Relaxed structures from a DFT study of the ligand transfer F* + Si(CH3)4 → CH3* + SiF(CH3)3, which hands CH3 to a top Hf atom (originally bonded to 5 F and 1 O) on amorphous HfO2 with 6.7 F per nm²

They can include metastable forms and reference structures, such as a clean host or a free molecule. Learned potentials proposed many of the starting structures, and made any amorphous part.

A slab (C4F8H18Hf28O55Si), relaxed in r2SCAN+rVV10 with the first 49 atoms held:
114
Lattice="11.0452 0 0 -0.3012 10.8186 0 0 0 30" pbc="T T F"
H 3.936 6.808 6
O 4.147 7.473 6.655
H 0.503 1.544 7.021
H 2.618 3.776 7.005
O 1.034 0.885 7.479
O 1.971 3.436 7.627
H 6.892 8.544 7.691
O 1.544 9.102 7.87
O 9.528 8.735 8.066
Hf 3.057 7.979 8.209
H 4.377 10.627 8.22
O 2.018 6.307 8.3
O 4.565 9.685 8.312
O 6.901 8.257 8.61
Hf -0.088 9.996 8.559
O 10.165 4.413 8.75
Hf 2.333 1.742 8.914
O 4.261 1.958 8.916
Hf 1.026 4.792 8.981
H 6.879 6.044 8.958
O 9.872 0.572 9.287
O 6.962 5.309 9.578
O 7.571 2.533 9.751
Hf 8.725 8.243 9.782
O 1.72 0.124 9.932
Hf 5.617 9.168 10.042
O 1.548 3.061 10.13
Hf 8.717 4.309 10.109
O 3.958 7.954 10.117
Hf 5.618 2.347 10.356
O 9.403 6.454 10.389
O 10.53 9.066 10.431
O 5.564 0.263 10.567
Hf 8.797 1.012 10.78
O 7.66 9.826 10.836
O 0.983 5.385 10.872
O 5.046 4.194 10.951
O 6.887 7.56 10.973
O 9.74 2.813 11.216
Hf 6.206 5.764 11.69
O 1.466 8.172 11.661
Hf 0.733 10.249 11.7
Hf -0.152 6.857 11.828
Hf 0.517 3.438 11.92
O 7.726 4.499 11.956
O 4.279 2.079 12.061
O 6.846 1.814 12.203
Hf 3.387 7.977 12.179
O 5.192 9.052 12.168
O 9.958 0.181 12.252
O 0.981 1.499 12.355
O 4.182 6.146 12.36
O 10.298 5.041 12.615
O 2.767 10.187 12.579
Hf 5.172 0.323 12.651
Hf 4.038 3.959 12.817
O 9.401 8.119 12.822
Hf 7.384 8.713 12.759
O 2.05 4.095 13.187
O 6.862 6.837 13.388
Hf 7.391 3.188 13.599
O 6.7 10.459 13.564
O 5.778 4.407 13.655
O 0.41 9.888 13.73
O 0.404 6.85 13.934
Hf 10.732 1.056 13.987
O 2.977 8.086 14.237
O 8.797 1.776 14.289
O -0.044 3.138 14.256
O 4.422 0.138 14.535
O 3.801 2.732 14.541
Hf 10.305 5.122 14.602
Hf 2.22 10.105 14.75
O 8.318 4.722 14.761
Hf 10.118 8.603 14.771
O 7.863 8.639 14.937
O 1.526 1.173 15.034
O 6.416 1.938 14.999
Hf 1.922 3.292 15.123
Hf 7.79 0.287 15.23
Hf 7.491 6.592 15.242
O 9.505 10.506 15.327
O 3.321 5.16 15.377
Hf 1.91 6.852 15.403
O 9.488 6.806 15.624
O 0.863 5.017 15.841
F 5.48 7.107 15.773
Hf 4.63 1.592 15.921
O 0.953 8.602 15.867
F 3.339 0.005 16.637
F 6.269 0.137 16.664
F 5.221 3.504 16.808
Hf 4.638 5.485 16.779
H 8.097 2.253 16.901
F 2.872 2.63 16.87
F 6.782 5.543 16.919
H 9.733 1.542 17.133
F 3.177 7.04 17.058
C 8.762 1.726 17.596
H 9.09 4.921 17.784
H 8.322 0.775 17.917
H 10.715 4.305 18.117
C 9.719 4.447 18.542
F 4.25 5.275 18.625
Si 8.96 2.839 19.115
H 6.607 3.628 19.131
H 9.817 5.155 19.369
C 7.268 3.129 19.844
H 0.02 1.775 19.881
H 6.793 2.189 20.137
C 10.087 1.975 20.325
H 9.667 1.02 20.651
H 7.322 3.759 20.735
H 10.249 2.585 21.216

A slab (C4F8H18Hf28O55Si), relaxed in r2SCAN+rVV10 with the first 49 atoms held:
114
Lattice="11.0452 0 0 -0.3012 10.8186 0 0 0 30" pbc="T T F"
H 3.936 6.808 6
O 4.147 7.473 6.655
H 0.503 1.544 7.021
H 2.618 3.776 7.005
O 1.034 0.885 7.479
O 1.971 3.436 7.627
H 6.892 8.544 7.691
O 1.544 9.102 7.87
O 9.528 8.735 8.066
Hf 3.057 7.979 8.209
H 4.377 10.627 8.22
O 2.018 6.307 8.3
O 4.565 9.685 8.312
O 6.901 8.257 8.61
Hf -0.088 9.996 8.559
O 10.165 4.413 8.75
Hf 2.333 1.742 8.914
O 4.261 1.958 8.916
Hf 1.026 4.792 8.981
H 6.879 6.044 8.958
O 9.872 0.572 9.287
O 6.962 5.309 9.578
O 7.571 2.533 9.751
Hf 8.725 8.243 9.782
O 1.72 0.124 9.932
Hf 5.617 9.168 10.042
O 1.548 3.061 10.13
Hf 8.717 4.309 10.109
O 3.958 7.954 10.117
Hf 5.618 2.347 10.356
O 9.403 6.454 10.389
O 10.53 9.066 10.431
O 5.564 0.263 10.567
Hf 8.797 1.012 10.78
O 7.66 9.826 10.836
O 0.983 5.385 10.872
O 5.046 4.194 10.951
O 6.887 7.56 10.973
O 9.74 2.813 11.216
Hf 6.206 5.764 11.69
O 1.466 8.172 11.661
Hf 0.733 10.249 11.7
Hf -0.152 6.857 11.828
Hf 0.517 3.438 11.92
O 7.726 4.499 11.956
O 4.279 2.079 12.061
O 6.846 1.814 12.203
Hf 3.387 7.977 12.179
O 5.192 9.052 12.168
O 9.959 0.181 12.252
O 0.981 1.499 12.355
O 4.181 6.145 12.359
O 10.298 5.04 12.615
O 2.766 10.187 12.58
Hf 5.173 0.324 12.651
Hf 4.037 3.959 12.817
O 9.401 8.119 12.822
Hf 7.385 8.712 12.759
O 2.05 4.094 13.188
O 6.862 6.837 13.388
Hf 7.391 3.189 13.598
O 6.701 10.459 13.563
O 5.777 4.407 13.655
O 0.41 9.888 13.73
O 0.405 6.849 13.934
Hf 10.733 1.056 13.987
O 2.978 8.086 14.237
O 8.797 1.777 14.286
O -0.044 3.137 14.258
O 4.424 0.137 14.536
O 3.801 2.732 14.542
Hf 10.305 5.122 14.602
Hf 2.221 10.104 14.749
O 8.318 4.722 14.76
Hf 10.118 8.604 14.772
O 7.864 8.638 14.936
O 1.527 1.173 15.034
O 6.416 1.939 14.997
Hf 1.922 3.292 15.124
Hf 7.791 0.289 15.228
Hf 7.492 6.592 15.242
O 9.504 10.507 15.328
O 3.321 5.158 15.377
Hf 1.91 6.852 15.403
O 9.489 6.805 15.624
O 0.863 5.016 15.842
F 5.479 7.106 15.773
Hf 4.63 1.592 15.92
O 0.953 8.601 15.867
F 3.339 0.005 16.637
F 6.277 0.142 16.668
F 5.22 3.502 16.809
Hf 4.638 5.484 16.779
H 8.094 2.297 16.906
F 2.87 2.628 16.871
F 6.782 5.54 16.918
H 9.742 1.606 17.097
F 3.176 7.038 17.058
C 8.779 1.772 17.583
H 9.037 4.983 17.841
H 8.36 0.811 17.9
H 10.688 4.394 18.093
C 9.705 4.501 18.559
F 4.255 5.277 18.626
Si 9.004 2.862 19.115
H 6.635 3.589 19.223
H 9.822 5.185 19.404
H 0.113 1.832 19.772
C 7.332 3.1 19.908
H 6.891 2.146 20.208
C 10.196 1.999 20.262
H 9.814 1.028 20.586
H 7.403 3.724 20.802
H 10.383 2.596 21.158

A slab (C4F8H18Hf28O55Si), relaxed in r2SCAN+rVV10 with the first 49 atoms held:
114
Lattice="11.0452 0 0 -0.3012 10.8186 0 0 0 30" pbc="T T F"
H 3.936 6.808 6
O 4.147 7.473 6.655
H 0.503 1.544 7.021
H 2.618 3.776 7.005
O 1.034 0.885 7.479
O 1.971 3.436 7.627
H 6.892 8.544 7.691
O 1.544 9.102 7.87
O 9.528 8.735 8.066
Hf 3.057 7.979 8.209
H 4.377 10.627 8.22
O 2.018 6.307 8.3
O 4.565 9.685 8.312
O 6.901 8.257 8.61
Hf -0.088 9.996 8.559
O 10.165 4.413 8.75
Hf 2.333 1.742 8.914
O 4.261 1.958 8.916
Hf 1.026 4.792 8.981
H 6.879 6.044 8.958
O 9.872 0.572 9.287
O 6.962 5.309 9.578
O 7.571 2.533 9.751
Hf 8.725 8.243 9.782
O 1.72 0.124 9.932
Hf 5.617 9.168 10.042
O 1.548 3.061 10.13
Hf 8.717 4.309 10.109
O 3.958 7.954 10.117
Hf 5.618 2.347 10.356
O 9.403 6.454 10.389
O 10.53 9.066 10.431
O 5.564 0.263 10.567
Hf 8.797 1.012 10.78
O 7.66 9.826 10.836
O 0.983 5.385 10.872
O 5.046 4.194 10.951
O 6.887 7.56 10.973
O 9.74 2.813 11.216
Hf 6.206 5.764 11.69
O 1.466 8.172 11.661
Hf 0.733 10.249 11.7
Hf -0.152 6.857 11.828
Hf 0.517 3.438 11.92
O 7.726 4.499 11.956
O 4.279 2.079 12.061
O 6.846 1.814 12.203
Hf 3.387 7.977 12.179
O 5.192 9.052 12.168
O 9.958 0.181 12.252
O 0.981 1.499 12.356
O 4.181 6.146 12.36
O 10.298 5.04 12.615
O 2.766 10.187 12.58
Hf 5.171 0.323 12.651
Hf 4.038 3.959 12.817
O 9.401 8.119 12.822
Hf 7.384 8.713 12.759
O 2.05 4.095 13.188
O 6.862 6.837 13.388
Hf 7.392 3.188 13.599
O 6.7 10.459 13.564
O 5.778 4.407 13.655
O 0.41 9.888 13.73
O 0.404 6.85 13.934
Hf 10.732 1.056 13.987
O 2.977 8.086 14.237
O 8.797 1.777 14.29
O -0.043 3.137 14.257
O 4.422 0.138 14.536
O 3.801 2.732 14.541
Hf 10.306 5.122 14.602
Hf 2.22 10.105 14.75
O 8.318 4.722 14.76
Hf 10.118 8.604 14.771
O 7.864 8.639 14.937
O 1.526 1.173 15.034
O 6.417 1.938 14.999
Hf 1.922 3.292 15.123
Hf 7.79 0.286 15.229
Hf 7.492 6.592 15.241
O 9.505 10.507 15.328
O 3.321 5.16 15.377
Hf 1.91 6.852 15.403
O 9.488 6.806 15.624
O 0.863 5.017 15.842
F 5.48 7.108 15.774
Hf 4.63 1.592 15.921
O 0.953 8.602 15.867
F 3.339 0.006 16.637
F 6.27 0.137 16.664
F 5.22 3.504 16.809
Hf 4.638 5.486 16.779
H 8.109 2.258 16.91
F 2.871 2.63 16.87
F 6.782 5.541 16.918
H 9.74 1.538 17.149
F 3.176 7.039 17.058
C 8.768 1.726 17.608
H 9.066 4.92 17.799
H 8.322 0.777 17.924
H 10.7 4.324 18.13
C 9.702 4.454 18.556
F 4.253 5.277 18.626
Si 8.964 2.837 19.129
H 6.601 3.596 19.159
H 9.793 5.163 19.383
H 0.039 1.792 19.881
C 7.273 3.108 19.869
H 6.812 2.163 20.17
C 10.107 1.982 20.331
H 9.699 1.022 20.658
H 7.326 3.743 20.757
H 10.268 2.592 21.222
